Relaxed structures: P31c Si3N4(10-10) on P21/c LaTaO4(100)

1 cell of Si3N4(10-10) on 1 of LaTaO4(100), with [0001] along [010]; the film is strained by +0.7% and −0.9% in the plane and +0.1% along its normal. The learned potential PET-MAD placed the film on the substrate, for up to three pairs of terminations. DFT then relaxed up to 6 Å on each side of the interface, with the rest of the substrate held and the rest of the film rigid, and the same atoms of each slab alone.

The interface (12 La, 48 N, 48 O, 36 Si and 12 Ta atoms), relaxed in r2SCAN+rVV10:
156
Lattice="5.5612 0 0 0 7.7989 0 0 0 56" pbc="T T F"
O 0.044 1.826 7.351
O 2.738 5.723 7.351
O 2.841 1.549 7.667
O 5.502 5.449 7.666
La 4.105 3.585 7.963
La 4.237 7.484 7.97
Ta 1.314 1.712 8.778
Ta 1.468 5.61 8.779
O 1.811 3.674 8.872
O 0.972 7.573 8.868
O 5.115 2.254 9.799
O 3.227 6.155 9.801
O 2.341 1.475 10.51
O 0.441 5.376 10.511
O 4.637 0.027 11.401
Ta 4.073 1.917 11.419
O 3.706 3.927 11.402
Ta 4.27 5.817 11.421
La 1.271 0.104 12.729
O 5.506 2.197 12.681
La 1.509 4.004 12.729
O 2.836 6.096 12.681
O 2.873 1.884 13.022
O 5.469 5.783 13.022
O 0.092 0.253 14.774
O 2.689 4.153 14.774
La 4.052 2.033 15.066
O 0.056 3.839 15.115
La 4.29 5.932 15.066
O 2.725 7.739 15.115
Ta 1.301 0.177 16.378
O 1.86 2.111 16.384
Ta 1.479 4.077 16.378
O 0.921 6.011 16.384
O 5.09 0.714 17.228
O 3.252 4.613 17.228
O 0.471 3.814 18.035
O 2.31 7.713 18.035
Ta 4.082 0.451 18.884
O 3.702 2.416 18.879
Ta 4.26 4.35 18.884
O 4.64 6.316 18.879
O 5.506 0.688 20.147
O 2.836 4.587 20.147
La 1.509 2.494 20.196
La 1.271 6.394 20.196
O 2.873 0.375 20.489
O 5.469 4.274 20.489
O 2.689 2.643 22.24
O 0.092 6.543 22.24
La 4.052 0.524 22.533
La 4.29 4.423 22.533
O 0.056 2.33 22.582
O 2.725 6.23 22.582
O 1.793 0.58 23.721
Ta 1.458 2.487 23.855
Ta 1.326 6.494 23.855
O 1.065 4.484 23.997
O 3.26 2.67 24.745
O 5.124 6.919 24.746
O 0.461 2.305 25.506
O 2.382 6.394 25.462
O 4.426 4.587 26.013
Ta 4.184 2.52 26.438
Ta 4.272 6.479 26.452
La 1.403 4.517 26.688
O 3.949 0.628 26.839
O 2.661 2.753 27.468
O 0.235 6.497 27.505
O 5.31 3.212 27.966
O 3.037 5.86 28.006
La 1.919 0.577 28.615
Si 5.528 3.669 29.519
Si 2.866 5.413 29.629
N 1.601 4.218 29.785
N 4.338 4.673 30.227
N 0.293 2.145 30.337
N 2.5 6.914 30.284
N 3.099 1.833 30.386
Si 1.845 2.808 30.867
Si 4.482 1.77 31.358
Si 2.886 7.232 31.909
Si 4.49 4.728 31.998
N 4.438 0.224 32.141
N 4.521 3.088 32.539
N 0.327 5.574 32.533
N 3.118 5.606 32.546
N 1.765 3.138 32.555
N 1.628 0.264 32.791
Si 1.742 4.764 33.124
Si 0.113 7.226 33.056
Si 1.742 1.782 33.638
Si 4.521 2.784 34.231
N 0.332 1.841 34.642
N 3.112 1.875 34.664
N 5.353 7.001 34.747
N 1.618 4.806 34.847
N 4.403 4.264 35.144
Si 0.099 5.424 35.414
Si 0.097 0.556 35.789
Si 2.879 4.455 35.972
Si 2.878 1.524 36.347
N 1.621 0.363 36.616
N 4.4 0.899 36.925
N 2.564 3.097 36.999
N 3.102 5.74 37.123
N 0.324 5.785 37.101
Si 1.735 6.692 37.533
Si 4.513 5.674 38.122
Si 4.513 0.832 38.657
Si 2.882 3.317 38.685
N 4.402 4.136 38.931
N 3.102 1.67 39.214
N 1.736 6.999 39.236
N 4.518 7.001 39.238
N 0.323 1.672 39.26
N 1.623 4.136 39.545
Si 1.732 0.831 39.817
Si 0.102 3.317 39.789
Si 1.732 5.674 40.352
Si 4.514 6.692 40.94
N 0.318 5.739 41.348
N 3.103 5.787 41.375
N 1.619 0.9 41.549
N 5.345 3.097 41.474
N 4.403 0.364 41.857
Si 0.099 1.525 42.127
Si 0.097 4.455 42.502
Si 2.879 0.555 42.685
Si 2.878 5.424 43.06
N 1.621 4.262 43.329
N 4.4 4.799 43.639
N 2.564 6.997 43.713
N 3.107 1.845 43.786
N 0.317 1.856 43.805
Si 1.73 2.762 44.202
Si 4.489 1.759 44.815
Si 4.475 4.717 45.356
Si 2.853 7.229 45.444
N 4.342 0.314 45.756
N 1.749 3.059 45.88
N 4.467 3.087 45.892
N 3.051 5.549 45.879
N 0.194 5.419 46.221
N 1.631 0.203 46.378
Si 1.694 4.684 46.376
Si 5.514 0.061 47.083
Si 1.746 1.773 47.05
Si 4.563 2.675 47.564
N 0.25 1.654 47.828
Si 5.495 5.46 48.034
N 2.969 2.237 48.178
N 1.56 4.745 48.195
N 5.041 6.955 48.384
N 4.474 4.163 48.522
Si 2.839 3.851 48.672

The strained slab of P31c Si3N4(10-10) alone (48 N and 36 Si atoms), relaxed in r2SCAN+rVV10:
84
Lattice="5.5612 0 0 0 7.7989 0 0 0 32" pbc="T T F"
Si 0.073 3.866 6.55
N 1.705 4.175 6.703
N 2.292 6.961 6.83
N 4.358 4.756 7.027
N 0.2 2.252 7.05
Si 2.736 5.464 7.197
N 3.041 1.663 7.398
Si 1.791 2.687 7.663
Si 2.748 0.068 8.136
Si 4.54 1.781 8.175
N 4.423 0.207 8.841
Si 4.497 4.681 8.844
N 2.988 5.416 9.001
N 1.691 3.09 9.34
N 0.286 5.551 9.347
N 4.539 3.058 9.356
N 1.568 0.324 9.452
Si 0.087 7.231 9.769
Si 1.705 4.721 9.876
Si 1.715 1.758 10.415
Si 4.516 2.755 11.032
N 0.334 1.843 11.45
N 3.101 1.854 11.433
N 5.374 7.002 11.492
N 1.642 4.817 11.598
N 4.407 4.257 11.909
Si 0.102 5.417 12.18
Si 0.1 0.549 12.554
Si 2.883 4.448 12.737
Si 2.881 1.517 13.113
N 1.624 0.356 13.382
N 4.403 0.892 13.691
N 2.567 3.09 13.765
N 3.105 5.733 13.888
N 0.327 5.778 13.866
Si 1.738 6.685 14.299
Si 4.516 5.667 14.888
Si 4.517 0.825 15.423
Si 2.885 3.309 15.451
N 4.406 4.129 15.696
N 0.326 1.665 16.025
N 3.105 1.663 15.979
N 1.74 6.992 16.002
N 4.521 6.994 16.003
N 1.626 4.128 16.31
Si 1.735 0.823 16.582
Si 0.105 3.309 16.554
Si 1.735 5.667 17.118
Si 4.517 6.685 17.706
N 0.321 5.731 18.114
N 3.106 5.779 18.14
N 5.348 3.09 18.239
N 1.623 0.893 18.314
N 4.407 0.357 18.622
Si 0.102 1.518 18.893
Si 0.1 4.448 19.267
Si 2.883 0.548 19.45
Si 2.881 5.417 19.826
N 1.624 4.255 20.095
N 4.403 4.792 20.404
N 2.567 6.989 20.478
N 0.32 1.849 20.571
N 3.111 1.838 20.551
Si 1.733 2.755 20.967
Si 4.493 1.752 21.58
Si 4.478 4.71 22.122
Si 2.857 7.222 22.21
N 4.345 0.307 22.522
N 1.752 3.052 22.645
N 3.054 5.542 22.644
N 4.47 3.08 22.658
N 0.197 5.412 22.987
N 1.635 0.196 23.143
Si 1.697 4.677 23.142
Si 5.517 0.054 23.848
Si 1.749 1.766 23.816
Si 4.566 2.668 24.33
N 0.253 1.647 24.593
Si 5.498 5.453 24.799
N 2.972 2.23 24.943
N 1.563 4.738 24.96
N 5.044 6.948 25.149
N 4.478 4.156 25.287
Si 2.842 3.844 25.438
